Relaxed crystal structures

La4AuTe3 (Pm-3m), relaxed in r2SCAN:
{"group": "Pm-3m", "cell": {"a": 6.443}, "sites": [["Au", "1a", 0, 0, 0], ["Te", "3c", 0, 0.5, 0.5], ["La", "3d", 0.5, 0, 0], ["La", "1b", 0.5, 0.5, 0.5]]}

Zn3In2Te6 (C2), relaxed in r2SCAN:
{"group": "C2", "cell": {"a": 13.806, "b": 6.181, "c": 8.754, "beta": 108.13}, "sites": [["Zn", "2b", 0, 0, 0.5], ["Zn", "4c", 0.8369, 0.4674, 0.6686], ["In", "4c", 0.1633, 0.4566, 0.8335], ["Te", "4c", 0.9908, 0.1957, 0.7595], ["Te", "4c", 0.165, 0.7337, 0.5744], ["Te", "4c", 0.8484, 0.7294, 0.9146]]}

Zn3In2Te6 (Cm), relaxed in r2SCAN:
{"group": "Cm", "cell": {"a": 7.565, "b": 13.108, "c": 7.573, "beta": 109.3}, "sites": [["In", "4b", 0, 0.3335, 0], ["Zn", "2a", 0.4795, 0, 0.5113], ["Zn", "4b", 0.0133, 0.1594, 0.508], ["Te", "2a", 0.1182, 0, 0.3613], ["Te", "4b", 0.132, 0.3341, 0.3974], ["Te", "2a", 0.661, 0, 0.878], ["Te", "4b", 0.1093, 0.1496, 0.8789]]}
